Relaxed point defects in NaSbO3 (Pnma)

Each is one defect in a periodic cell, named by the atoms that it adds and removes. Nearby atoms may have rearranged, and its site needn't be the most stable one. Unless it was free, the lattice is the bulk crystal's, which may come from another functional.

O in place of one Na atom (Na15O49Sb16, charge +1), loosely relaxed in r2SCAN:
80
Lattice="0 0 10.7758 -5.4616 -7.6774 5.3879 5.4616 -7.6774 5.3879" pbc="T T T"
Sb -0.024 -3.82 2.723
O 0.062 -1.849 3.223
O 1.629 -4.122 3.766
O -1.069 -4.168 4.345
Na 0.246 -5.76 5.359
Sb -2.696 -3.82 5.371
Na -0.194 -1.976 5.486
O -2.853 -5.758 5.84
O 2.606 -5.758 5.792
O -4.309 -8.104 6.406
O 1.159 -7.995 6.514
O 1.151 -3.522 6.508
O -1.6 -8.032 6.986
O 3.871 -7.966 7.037
O -1.604 -3.489 6.995
O -0.104 -5.763 7.632
Na 2.522 -9.582 8.02
Sb -5.35 -7.662 7.984
Na 2.862 -5.759 8.019
Na -2.9 -9.609 8.095
Sb 0.006 -7.681 8.098
Na -2.471 -5.763 8.118
Sb 0.006 -3.839 8.099
O 0.133 -9.599 8.539
O 0.128 -1.917 8.54
O 1.667 -11.825 9.144
O -3.792 -7.37 9.11
O 1.632 -7.325 9.211
O 1.635 -4.193 9.203
O -1.092 -11.833 9.691
O -1.116 -7.36 9.695
O 4.32 -6.947 9.661
O -1.112 -4.162 9.7
O -2.586 -9.593 10.348
O 2.953 -9.525 10.276
Na 0.265 -13.441 10.613
Sb -2.712 -11.509 10.777
Na -0.261 -9.579 10.783
Sb -2.757 -7.657 10.785
Na 0.082 -5.766 10.785
Na -0.265 -1.936 10.784
Sb 2.631 -7.666 10.869
Sb 2.632 -3.854 10.872
O -2.781 -5.759 11.251
O 2.424 -5.758 11.361
O 1.146 -11.095 11.787
O -4.35 -8.062 11.849
O 1.067 -8.109 11.91
O 1.061 -3.408 11.907
O -1.599 -11.236 12.44
O -1.625 -8.019 12.398
O 3.855 -7.995 12.358
O -1.631 -3.505 12.409
O -0.02 -13.439 12.875
O -0.118 -5.762 13.052
Sb 0.109 -11.533 13.372
Na -2.947 -9.617 13.407
Sb -5.433 -7.669 13.448
Na 2.567 -9.586 13.484
Sb -0.022 -7.701 13.498
Na -2.513 -5.765 13.502
Na 2.984 -5.758 13.595
O 0.068 -9.665 13.998
O 1.673 -11.825 14.488
O -3.8 -7.373 14.543
O 1.626 -7.395 14.552
O -1.136 -12.255 15.057
O -1.074 -7.351 15.116
O 4.364 -7.367 15.073
O -0.529 -13.443 15.634
O -2.501 -9.678 15.662
O 2.873 -9.608 15.737
Sb -2.696 -7.701 16.146
Sb 2.703 -11.541 16.173
Sb 2.751 -7.686 16.165
Na -0.185 -9.536 16.262
O 1.107 -11.134 17.234
O -1.615 -11.205 17.763
O -0.097 -13.44 18.455
Sb 0.03 -11.528 18.837

O in place of one Na atom (Na15O49Sb16, charge -1), loosely relaxed in r2SCAN:
80
Lattice="0 0 10.7758 -5.4616 -7.6774 5.3879 5.4616 -7.6774 5.3879" pbc="T T T"
O 0.111 -1.917 3.144
O 1.587 -4.156 3.782
O -1.142 -4.211 4.252
Na 0.25 -5.769 5.284
Na -0.216 -1.949 5.397
O -2.898 -5.77 5.813
O 2.678 -5.754 5.765
O 1.11 -7.952 6.439
O -4.335 -8.061 6.485
O 1.136 -3.526 6.463
O -1.592 -8.034 6.943
O -1.591 -3.524 6.944
O 3.828 -8.004 7.005
O -0.148 -5.775 7.535
Na 2.557 -9.578 8.011
Na -2.981 -9.542 8.028
Sb 0.003 -7.651 8.067
Na -2.525 -5.755 8.087
Na 2.971 -5.781 8.072
Sb 0.01 -3.901 8.06
Sb -0.022 -0.196 8.082
O 0.167 -9.525 8.576
O 0.208 -2.032 8.599
O 1.584 -11.867 9.122
O -3.805 -7.366 9.106
O 1.612 -7.297 9.167
O 1.621 -4.266 9.157
O -1.079 -11.723 9.631
O -1.136 -7.317 9.649
O -1.129 -4.215 9.64
O 4.351 -7.345 9.67
O 2.837 -9.613 10.244
O -2.627 -9.57 10.298
Na 0.169 -13.427 10.586
Sb -2.707 -11.495 10.737
Sb 2.712 -11.523 10.737
Na 0.196 -5.768 10.732
Na -0.244 -9.588 10.817
Sb 2.762 -7.686 10.757
Sb -2.772 -7.634 10.757
Na -0.228 -1.953 10.843
O -2.722 -5.732 11.244
O 2.607 -5.779 11.262
O 1.137 -8.03 11.847
O 1.135 -3.524 11.843
O 1.124 -11.158 11.852
O -4.319 -8.093 11.897
O 3.866 -8.231 12.327
O -1.601 -8.017 12.332
O -1.582 -3.478 12.329
O -1.599 -11.183 12.35
O -0.116 -13.444 12.918
O -0.078 -5.764 12.999
Na 2.459 -9.677 13.384
Na -2.901 -9.617 13.385
Sb -0.003 -7.689 13.438
Sb -0.009 -3.831 13.438
Sb -0.002 -15.334 13.474
Sb 0.002 -11.55 13.465
Na -2.549 -5.777 13.498
Na 2.749 -5.714 13.48
O 0.104 -9.604 13.903
O 1.66 -11.818 14.48
O -3.862 -7.385 14.53
O 1.612 -7.358 14.546
O -1.112 -11.859 15.042
O -1.131 -7.34 15.039
O 4.398 -7.518 15.135
O 2.912 -9.609 15.618
O -2.615 -9.617 15.652
Sb -2.7 -11.546 16.139
Sb 2.705 -11.511 16.129
Na -0.247 -9.519 16.141
Sb -2.751 -7.699 16.136
Sb 2.743 -7.71 16.145
O 1.244 -10.822 17.252
O 0.278 -13.023 17.713
O -1.646 -11.084 17.76
O -0.513 -13.684 18.787
Sb 0.032 -11.372 18.754

O in place of one Na atom (Na15O49Sb16, charge -3), loosely relaxed in r2SCAN:
80
Lattice="0 0 10.7758 -5.4616 -7.6774 5.3879 5.4616 -7.6774 5.3879" pbc="T T T"
O 0.024 -1.946 3.172
O 1.597 -4.1 3.794
O -1.168 -4.239 4.286
Na 0.235 -5.773 5.302
Na -0.193 -1.907 5.438
O 2.574 -5.768 5.81
O -2.89 -5.766 5.872
O -4.432 -8.046 6.398
O 1.079 -8.005 6.495
O 1.08 -3.531 6.493
O -1.617 -8.098 6.934
O -1.616 -3.433 6.94
O 3.825 -7.937 7.036
O -0.204 -5.769 7.56
Na 2.49 -9.617 7.965
Na -2.921 -9.66 8.142
Sb -5.438 -7.69 8.111
Sb -0.049 -7.679 8.085
Na 2.988 -5.766 8.096
Sb -0.047 -3.855 8.085
Na -2.676 -5.775 8.156
O 0.079 -9.605 8.564
O 0.087 -1.925 8.563
O -3.703 -7.728 8.96
O 1.581 -11.882 9.177
O 1.589 -7.323 9.161
O 1.594 -4.21 9.153
O -1.149 -11.869 9.671
O 4.349 -7.355 9.686
O -1.158 -7.323 9.65
O -1.15 -4.204 9.657
O 2.841 -9.6 10.253
O -3.932 -5.763 10.341
O -2.614 -9.575 10.43
Na 0.169 -13.449 10.734
Sb -2.741 -11.48 10.79
Sb 2.688 -11.503 10.779
Na -0.318 -9.504 10.829
Sb 2.74 -7.674 10.751
Sb -2.842 -7.388 10.798
Na 0.149 -5.768 10.794
Sb -2.84 -4.14 10.797
Sb 2.74 -3.858 10.752
Na -0.323 -2.025 10.829
O 2.558 -5.765 11.235
O -1.986 -5.767 11.649
O 1.022 -11.171 11.778
O 1.143 -8.043 11.863
O 1.139 -3.484 11.862
O -4.297 -8.099 11.955
O -1.578 -8.122 12.337
O -1.642 -11.292 12.438
O 3.835 -8.049 12.362
O -1.583 -3.415 12.355
O -0.016 -13.449 13.014
O 0.157 -5.768 13.126
Na -2.968 -9.605 13.339
Sb -0.037 -7.698 13.45
Sb 0.025 -11.524 13.498
Na 2.538 -9.544 13.524
Sb 5.439 -7.669 13.452
Na 2.824 -5.771 13.523
Sb -0.034 -3.836 13.452
Na -2.485 -5.767 13.75
O 0.024 -9.586 13.938
O 1.765 -11.482 14.335
O 1.589 -7.436 14.582
O -3.886 -7.322 14.574
O -1.103 -11.85 15.082
O 4.308 -7.355 15.057
O -1.173 -7.298 15.057
O -2.621 -9.614 15.635
O 2.84 -9.649 15.809
Na -0.19 -9.631 16.209
Sb -2.774 -7.71 16.165
Sb 2.718 -7.739 16.179
O 1.161 -11.111 17.343
O -1.631 -11.163 17.758
O -0.184 -13.447 18.421
Sb -0.024 -11.545 18.84

O in place of one Na atom (Na15O49Sb16, charge -2, atomic moments summing to 0.9 μB), loosely relaxed in r2SCAN:
80
Lattice="0 0 10.7758 -5.4616 -7.6774 5.3879 5.4616 -7.6774 5.3879" pbc="T T T"
Sb 0.009 -0.015 2.717
O 0.049 -1.945 3.174
O 1.591 -4.147 3.784
O -1.169 -4.222 4.278
Na 0.208 -5.769 5.322
Sb 2.716 -3.826 5.394
Na -0.219 -1.913 5.439
O 2.573 -5.767 5.828
O -2.881 -5.765 5.858
O -4.421 -8.041 6.417
O 1.082 -8.007 6.481
O 1.081 -3.53 6.478
O -1.618 -8.083 6.945
O -1.617 -3.45 6.95
O 3.821 -7.947 7.025
O -0.196 -5.769 7.582
Na 2.49 -9.601 7.993
Na -2.945 -9.638 8.102
Sb -0.038 -7.684 8.08
Na 2.981 -5.769 8.107
Sb -0.037 -3.851 8.081
Na -2.634 -5.768 8.155
O 0.084 -9.604 8.559
O 0.09 -1.927 8.558
O -3.721 -7.664 8.986
O 1.58 -11.87 9.178
O 1.587 -7.326 9.166
O 1.59 -4.209 9.159
O -1.148 -11.871 9.672
O -1.154 -7.332 9.661
O 4.35 -7.35 9.687
O -1.152 -4.202 9.664
O 2.839 -9.598 10.269
O -2.61 -9.595 10.381
O -3.836 -5.761 10.515
Na 0.179 -13.45 10.736
Sb 2.69 -11.504 10.78
Na -0.283 -9.543 10.816
Sb 2.739 -7.67 10.76
Sb -2.802 -7.553 10.789
Na 0.155 -5.769 10.754
Sb -2.805 -3.981 10.787
Sb 2.739 -3.864 10.761
Na -0.285 -1.991 10.816
O 2.546 -5.766 11.245
O -2.108 -5.773 11.622
O 1.036 -11.173 11.801
O -4.293 -8.127 11.946
O 1.137 -8.044 11.866
O 1.133 -3.491 11.863
O -1.572 -8.143 12.327
O -1.578 -3.397 12.338
O -1.649 -11.275 12.427
O 3.84 -8.05 12.362
O -0.018 -13.447 13.026
O 0.004 -5.769 13.052
Na -2.969 -9.614 13.378
Sb 5.442 -7.671 13.448
Sb 0.008 -11.521 13.493
Na 2.517 -9.572 13.483
Sb -0.031 -7.699 13.451
Na 2.877 -5.769 13.518
Sb -0.029 -3.836 13.451
Na -2.49 -5.764 13.767
O 0.045 -9.588 13.947
O 1.743 -11.545 14.366
O 1.585 -7.385 14.571
O -3.884 -7.335 14.573
O -1.173 -7.311 15.05
O -1.106 -11.862 15.082
O 4.309 -7.346 15.055
O -2.623 -9.618 15.655
O 2.849 -9.624 15.761
Na -0.222 -9.624 16.214
Sb -2.771 -7.709 16.167
Sb 2.714 -7.713 16.169
O 1.165 -11.082 17.333
O -1.627 -11.164 17.759
O -0.167 -13.447 18.411
Sb -0.021 -11.542 18.836

O in place of one Sb atom (Na16O49Sb15, charge +1, atomic moments summing to 3.4 μB), loosely relaxed in r2SCAN:
80
Lattice="0 0 10.7758 -5.4616 -7.6774 5.3879 5.4616 -7.6774 5.3879" pbc="T T T"
O 0.22 -2.051 3.206
O 1.578 -4.156 3.777
O -1.159 -4.248 4.25
Na 0.203 -5.714 5.362
Sb -2.735 -3.876 5.384
Sb 2.719 -3.835 5.386
Na -0.26 -1.862 5.39
O -2.89 -5.783 5.844
O 2.575 -5.746 5.829
O -4.256 -8.164 6.374
O 1.216 -8.061 6.55
O 1.13 -3.44 6.472
O -1.549 -8.035 6.931
O 3.781 -7.967 6.945
O -1.592 -3.54 6.979
O -0.096 -5.766 7.607
Na -3.04 -9.5 7.942
Na 2.552 -9.578 8.085
Sb -0.015 -7.687 8.084
Na 3.047 -5.958 8.133
Na -2.392 -5.64 8.061
Sb 0.027 -3.839 8.086
Sb -0.007 -0.009 8.087
O -4.979 -7.068 8.212
O 0.117 -9.599 8.558
O 0.142 -1.924 8.574
O -3.932 -6.872 9.069
O 1.657 -4.223 9.131
O 1.575 -11.863 9.186
O 1.512 -7.344 9.269
O -1.249 -7.283 9.629
O -1.132 -11.85 9.698
O -1.121 -4.193 9.679
O 4.185 -7.255 9.805
O -2.636 -9.564 10.255
O 2.841 -9.622 10.335
Na 0.221 -5.756 10.661
Na 0.214 -13.477 10.753
Na -0.21 -9.689 10.795
Sb 2.732 -3.854 10.759
Sb -2.7 -7.688 10.866
Sb 2.633 -7.724 10.874
Na -0.271 -1.878 10.905
O -2.871 -5.77 11.268
O 2.596 -5.778 11.281
O -4.399 -7.999 11.784
O 1.081 -3.568 11.809
O 1.11 -11.209 11.897
O 1.04 -8.107 11.903
O -1.579 -11.244 12.395
O -1.624 -8.126 12.415
O -1.628 -3.47 12.379
O 3.798 -8.053 12.458
O -0.185 -5.82 12.917
O -0.025 -13.526 13.025
Na -2.986 -9.672 13.428
Na 2.538 -9.684 13.423
Sb -0.021 -3.938 13.419
Sb 0.019 -11.46 13.528
Sb -0.035 -7.701 13.497
Na -2.554 -5.705 13.53
Na 2.98 -5.711 13.525
O 0.145 -9.582 14.031
O 1.652 -11.828 14.535
O -3.802 -7.356 14.456
O 1.581 -7.258 14.531
O -1.088 -11.94 15.08
O -1.104 -7.3 15.084
O 4.357 -7.328 15.094
O -2.516 -9.645 15.631
O 2.841 -9.592 15.658
Sb -2.728 -7.708 16.112
Sb 2.695 -7.663 16.082
Na 0.207 -13.472 16.163
Sb 2.728 -11.504 16.157
Na -0.219 -9.589 16.296
O 1.106 -11.197 17.242
O -1.64 -11.177 17.776
O -0.155 -13.444 18.396
Sb -0.017 -11.517 18.853

O in place of one Sb atom (Na16O49Sb15, charge -1, atomic moments summing to 1.7 μB), loosely relaxed in r2SCAN:
80
Lattice="0 0 10.7758 -5.4616 -7.6774 5.3879 5.4616 -7.6774 5.3879" pbc="T T T"
O 0.065 -2.045 3.125
O 1.601 -4.246 3.803
O -1.166 -4.276 4.279
Na -0.282 -1.786 5.28
Na 0.22 -5.758 5.363
Sb -2.74 -3.873 5.393
Sb 2.72 -3.843 5.386
O -2.88 -5.771 5.839
O 2.59 -5.739 5.876
O -4.278 -8.07 6.287
O 1.038 -7.976 6.414
O 1.123 -3.417 6.469
O 3.776 -7.951 6.915
O -1.618 -8.016 6.981
O -1.602 -3.528 7.002
O -0.122 -5.751 7.606
Na -3.201 -9.43 7.928
Na -2.395 -5.648 8.048
Sb -0.01 -7.688 8.055
Sb 0.024 -3.832 8.091
Na 2.836 -9.485 8.167
O -4.964 -7.075 8.193
Na 3.131 -6.016 8.172
O 0.159 -9.598 8.536
O 0.143 -1.925 8.605
O -3.89 -6.92 9.04
O 1.657 -4.222 9.128
O 1.572 -11.881 9.188
O 1.502 -7.329 9.238
O -1.106 -11.845 9.719
O -1.214 -7.312 9.654
O -1.126 -4.217 9.682
O 4.203 -7.376 9.796
O -2.636 -9.573 10.235
O 2.763 -9.643 10.391
Na 0.221 -5.757 10.689
Na 0.194 -13.591 10.805
Na -0.163 -9.664 10.782
Sb 2.689 -7.674 10.838
Sb 2.719 -3.855 10.778
Sb -2.69 -7.702 10.861
Na -0.296 -1.825 11.028
O -2.886 -5.796 11.261
O 2.522 -5.74 11.332
O -4.377 -8.033 11.79
O 1.083 -3.516 11.814
O 1.105 -11.207 11.921
O 1.081 -8.069 11.895
O -1.579 -11.219 12.401
O -1.593 -8.125 12.404
O -1.665 -3.56 12.385
O 3.816 -8.056 12.454
O -0.167 -5.792 12.946
O 0.002 -13.501 13.04
Na -2.986 -9.66 13.423
Na 2.537 -9.648 13.417
Sb 0.016 -11.454 13.537
Sb 0.004 -7.678 13.491
Sb 5.451 -7.688 13.473
Na -2.528 -5.685 13.526
Sb -0.007 -3.887 13.46
Na 2.995 -5.752 13.551
O 0.154 -9.574 14.024
O -3.781 -7.354 14.416
O 1.642 -11.854 14.549
O 1.613 -7.293 14.547
O 4.32 -7.31 15.038
O -1.093 -11.942 15.086
O -1.105 -7.299 15.063
O -2.48 -9.652 15.616
O 2.837 -9.619 15.666
Na 0.16 -13.545 16.112
Sb -2.717 -7.708 16.095
Sb 2.702 -7.686 16.146
Sb 2.724 -11.52 16.165
Na -0.234 -9.617 16.283
O 1.083 -11.22 17.219
O -1.642 -11.154 17.795
O -0.149 -13.44 18.369
Sb -0.006 -11.515 18.852

O in place of one Sb atom (Na16O49Sb15, charge -3), loosely relaxed in r2SCAN:
80
Lattice="0 0 10.7758 -5.4616 -7.6774 5.3879 5.4616 -7.6774 5.3879" pbc="T T T"
Sb -0.014 -3.849 2.722
O -0.05 -2.055 3.152
O 1.598 -4.313 3.794
O -1.186 -4.336 4.291
Sb 2.739 -3.857 5.337
Na -0.123 -1.749 5.294
Na 0.213 -5.77 5.382
Sb -2.755 -3.874 5.382
O -2.89 -5.757 5.842
O 2.607 -5.746 5.779
O -4.256 -8.038 6.33
O 1.028 -7.931 6.385
O 1.112 -3.48 6.474
O 3.861 -8 6.684
O -1.59 -7.993 7.018
O -1.637 -3.513 6.993
O -0.053 -5.747 7.652
Na 2.659 -5.647 7.982
Na 3.032 -9.41 8.137
Na -3.405 -9.146 8.072
Sb 0.03 -7.7 8.077
Na -2.657 -5.862 8.076
Sb -0.028 -3.806 8.086
O 4.489 -6.829 8.397
O 0.227 -9.608 8.524
O 0.087 -1.907 8.61
O 1.631 -11.836 9.138
O 1.735 -7.378 9.105
O 1.582 -4.141 9.199
O -3.712 -7.346 9.321
O -1.164 -4.225 9.636
O -1.05 -11.898 9.71
O -0.899 -7.419 9.795
O 4.465 -7.288 9.899
O -2.534 -9.655 10.301
O 2.814 -9.608 10.374
Na 0.195 -5.642 10.727
Na -0.172 -9.636 10.772
Sb -2.651 -7.674 10.782
Sb 2.704 -7.651 10.799
Na 0.018 -13.873 11.131
Na -0.257 -1.825 11.063
O -2.741 -5.741 11.329
O 2.5 -5.749 11.285
O 1.085 -3.532 11.835
O 1.069 -11.256 11.913
O -4.261 -8.084 11.926
O 1.133 -8.084 11.897
O 3.904 -8.045 12.308
O -1.632 -3.51 12.334
O -1.657 -11.294 12.443
O -1.57 -8.129 12.374
O -0.158 -5.776 12.966
Na 2.507 -9.596 13.332
O 0.054 -13.55 13.407
Na -3.006 -9.616 13.391
Sb -5.418 -7.659 13.443
Sb -0.016 -7.674 13.464
Na 3.018 -5.745 13.515
Sb -0.042 -11.498 13.554
Na -2.498 -5.699 13.552
O 0.125 -9.594 13.978
O -3.761 -7.34 14.442
O 1.61 -7.324 14.486
O 1.603 -11.879 14.573
O 4.275 -7.262 14.89
O -1.141 -11.932 15.141
O -1.101 -7.33 15.073
O -2.45 -9.638 15.61
O 2.756 -9.64 15.553
Na 0.428 -13.479 16.012
Sb -2.737 -7.705 16.129
Sb 2.695 -7.708 16.076
Sb -2.745 -11.489 16.206
Sb 2.727 -11.513 16.162
Na -0.22 -9.576 16.258
O 1.068 -11.195 17.195
O -1.655 -11.161 17.837
O -0.093 -13.423 18.288
Sb 0.019 -11.518 18.848

O in place of one Sb atom (Na16O49Sb15, charge -5), loosely relaxed in r2SCAN:
80
Lattice="0 0 10.7758 -5.4616 -7.6774 5.3879 5.4616 -7.6774 5.3879" pbc="T T T"
O 0.029 -2.106 3.091
O 1.577 -4.347 3.789
O -1.213 -4.356 4.252
Na -0.134 -1.629 5.199
Na 0.168 -5.79 5.407
Sb 2.686 -3.833 5.362
O -2.901 -5.754 5.801
O 2.53 -5.693 5.893
O -4.256 -8.094 6.349
O 1.031 -7.934 6.416
O 1.026 -3.453 6.43
O 3.903 -7.831 6.725
O -1.496 -8.135 6.878
O -1.658 -3.539 6.988
O -0.26 -5.772 7.658
Na -3.3 -9.35 7.947
Na -2.738 -5.423 7.959
Sb -0.015 -7.711 8.101
Na 3.307 -6.117 8.121
Sb -0.042 -3.832 8.073
Na 3.376 -9.18 8.257
O 0.121 -9.639 8.538
O 0.07 -1.931 8.644
O -3.03 -7.345 8.766
O 1.561 -11.911 9.128
O 1.615 -7.359 9.128
O 1.594 -4.227 9.106
O -4.323 -7.509 9.542
O -1.126 -11.901 9.7
O -1.183 -4.194 9.663
O 4.193 -7.398 9.786
O -0.858 -7.506 9.911
O -2.652 -9.624 10.22
O 2.819 -9.645 10.337
Sb 2.673 -11.536 10.722
Sb -2.715 -7.675 10.712
Na 0.205 -5.68 10.667
Na -0.247 -9.617 10.774
Sb 2.693 -7.674 10.813
Sb 2.683 -3.841 10.76
Na 0.039 -13.947 11.129
Na -0.308 -1.81 11.08
O -2.869 -5.763 11.221
O 2.457 -5.744 11.312
O 1.031 -3.557 11.769
O 1.148 -11.05 11.886
O 1.119 -8.093 11.915
O -4.269 -8.128 11.987
O -1.655 -11.01 12.317
O 3.796 -8.074 12.442
O -1.65 -8.038 12.382
O -1.701 -3.527 12.368
O -0.186 -5.789 12.915
O -0.02 -13.28 13.139
Sb -0.065 -11.476 13.44
Na -3.042 -9.572 13.39
Na 2.468 -9.648 13.396
Sb -0.048 -7.681 13.452
Sb 5.443 -7.677 13.453
Na -2.558 -5.762 13.489
Na 2.984 -5.775 13.514
Sb -0.028 -3.898 13.47
O 0.079 -9.573 13.971
O -3.85 -7.322 14.487
O 1.547 -7.293 14.545
O 1.563 -11.726 14.605
O 4.235 -7.229 14.92
O -1.16 -7.306 15.034
O -1.183 -11.84 15.094
O -2.53 -9.642 15.582
O 2.788 -9.586 15.641
Na 0.146 -13.462 15.85
Sb -2.761 -7.712 16.137
Sb 2.681 -7.653 16.14
Sb 2.672 -11.489 16.173
Na -0.249 -9.589 16.234
O 1.013 -11.199 17.205
O -1.72 -11.188 17.819
O -0.151 -13.442 18.258
Sb -0.039 -11.534 18.841

O in place of one Sb atom (Na16O49Sb15, charge +2, atomic moments summing to 0.8 μB), loosely relaxed in r2SCAN:
80
Lattice="0 0 10.7758 -5.4616 -7.6774 5.3879 5.4616 -7.6774 5.3879" pbc="T T T"
O 0.215 -2.054 3.233
O 1.595 -4.14 3.777
O -1.163 -4.285 4.261
Na 0.23 -5.713 5.388
Sb -2.723 -3.866 5.388
Sb 2.726 -3.842 5.391
Na -0.244 -1.907 5.445
O 2.582 -5.751 5.831
O -2.927 -5.781 5.879
O -4.265 -8.193 6.353
O 1.174 -8.052 6.528
O 1.139 -3.458 6.481
O -1.6 -8.013 6.968
O 3.672 -7.997 7.015
O -1.585 -3.533 6.981
O -0.1 -5.769 7.624
Na -3.015 -9.545 7.982
O -4.996 -7.038 8
Na 2.492 -9.65 8.076
Sb -0.017 -7.685 8.089
Na 2.987 -5.904 8.118
Na -2.384 -5.644 8.098
Sb 0.027 -3.842 8.086
Sb -0.002 -0.013 8.092
O 0.105 -9.596 8.545
O 0.161 -1.926 8.559
O -4.069 -6.913 8.892
O 1.652 -4.214 9.145
O 1.579 -11.839 9.192
O 1.508 -7.347 9.274
O -1.259 -7.29 9.646
O -1.136 -11.844 9.687
O -1.123 -4.188 9.677
O 4.18 -7.165 9.802
O -2.619 -9.564 10.284
O 2.893 -9.612 10.314
Na 0.23 -13.431 10.648
Na 0.231 -5.74 10.658
Na -0.196 -9.696 10.778
Sb 2.728 -3.859 10.768
Sb -2.639 -7.711 10.948
Sb 2.641 -7.732 10.869
Na -0.277 -1.936 10.851
O -2.897 -5.787 11.24
O 2.618 -5.782 11.276
O -4.383 -7.995 11.779
O 1.087 -3.562 11.825
O 1.138 -11.167 11.905
O 1.05 -8.117 11.902
O -1.569 -11.236 12.39
O 3.822 -8.062 12.442
O -1.626 -3.482 12.372
O -1.608 -8.142 12.493
O -0.086 -13.515 12.913
O -0.176 -5.819 12.916
Na 2.552 -9.676 13.426
Sb -0.027 -3.935 13.434
Sb 0.026 -11.426 13.519
Na -2.971 -9.708 13.461
Sb 0.012 -7.686 13.516
Na -2.569 -5.69 13.516
Na 2.989 -5.699 13.53
O 0.158 -9.57 14.061
O 1.627 -11.881 14.544
O -3.8 -7.334 14.485
O 1.629 -7.255 14.525
O -1.099 -11.92 15.061
O 4.387 -7.368 15.124
O -1.051 -7.29 15.11
O -2.591 -9.614 15.684
O 2.834 -9.603 15.65
Sb -2.673 -7.664 16.097
Sb 2.705 -7.673 16.095
Na 0.219 -13.431 16.179
Sb 2.727 -11.506 16.153
Na -0.233 -9.604 16.306
O 1.116 -11.204 17.252
O -1.628 -11.177 17.761
O -0.145 -13.447 18.419
Sb -0.017 -11.516 18.852

O in place of one Sb atom (Na16O49Sb15, charge -2, atomic moments summing to 0.9 μB), loosely relaxed in r2SCAN:
80
Lattice="0 0 10.7758 -5.4616 -7.6774 5.3879 5.4616 -7.6774 5.3879" pbc="T T T"
Sb -0.005 -3.85 2.742
O -0.048 -2.053 3.157
O 1.6 -4.339 3.832
O -1.177 -4.328 4.312
Na -0.113 -1.795 5.308
Na 0.221 -5.774 5.382
Sb -2.751 -3.878 5.391
O 2.685 -5.775 5.807
O -2.875 -5.756 5.863
O -4.275 -8.012 6.323
O 1.066 -7.928 6.4
O 1.138 -3.512 6.499
O 3.886 -8.102 6.732
O -1.578 -7.997 7.009
O -1.642 -3.494 6.999
O -0.025 -5.743 7.66
Na 2.453 -5.557 7.957
Na 2.92 -9.501 8.141
Na -3.402 -9.16 8.053
Sb 0.023 -7.703 8.082
Na -2.599 -5.856 8.1
Sb -0.041 -3.796 8.092
O 4.282 -6.648 8.382
O 0.241 -9.609 8.525
O 0.065 -1.894 8.595
O 1.635 -11.842 9.145
O 1.741 -7.385 9.085
O 1.548 -4.092 9.243
O -3.701 -7.35 9.3
O -1.18 -4.232 9.633
O -1.038 -11.907 9.716
O 4.434 -7.285 9.71
O -0.893 -7.409 9.796
O -2.522 -9.663 10.306
O 2.808 -9.607 10.375
Sb -2.702 -11.539 10.731
Na 0.188 -5.624 10.748
Na -0.167 -9.636 10.777
Sb -2.651 -7.682 10.77
Sb 2.683 -7.661 10.782
Sb -2.735 -3.859 10.787
Na 0.09 -13.769 11.042
Na -0.202 -1.865 11.027
O -2.756 -5.754 11.328
O 2.531 -5.759 11.253
O 1.049 -11.286 11.906
O -4.266 -8.082 11.907
O 1.137 -8.084 11.903
O 1.112 -3.54 11.871
O 3.946 -8.025 12.232
O -1.625 -3.538 12.345
O -1.572 -8.124 12.373
O -1.658 -11.31 12.463
O -0.138 -5.775 12.98
O -0.027 -13.617 13.382
Na -3.003 -9.615 13.395
Na 2.543 -9.553 13.363
Sb -5.407 -7.653 13.433
Sb -0.018 -7.674 13.468
Na -2.482 -5.699 13.545
Na 3.007 -5.747 13.502
Sb -0.04 -11.485 13.556
O 0.142 -9.589 13.983
O -3.764 -7.328 14.443
O 1.621 -7.341 14.485
O 1.599 -11.885 14.562
O 4.278 -7.278 14.903
O -1.12 -11.92 15.147
O -1.099 -7.326 15.078
O -2.454 -9.63 15.621
O 2.809 -9.632 15.614
Na 0.409 -13.515 16.019
Sb -2.737 -7.698 16.133
Sb 2.701 -7.694 16.072
Sb -2.732 -11.481 16.214
Na -0.219 -9.561 16.267
O 1.075 -11.19 17.198
O -1.648 -11.162 17.844
O -0.1 -13.424 18.292
Sb 0.022 -11.52 18.85
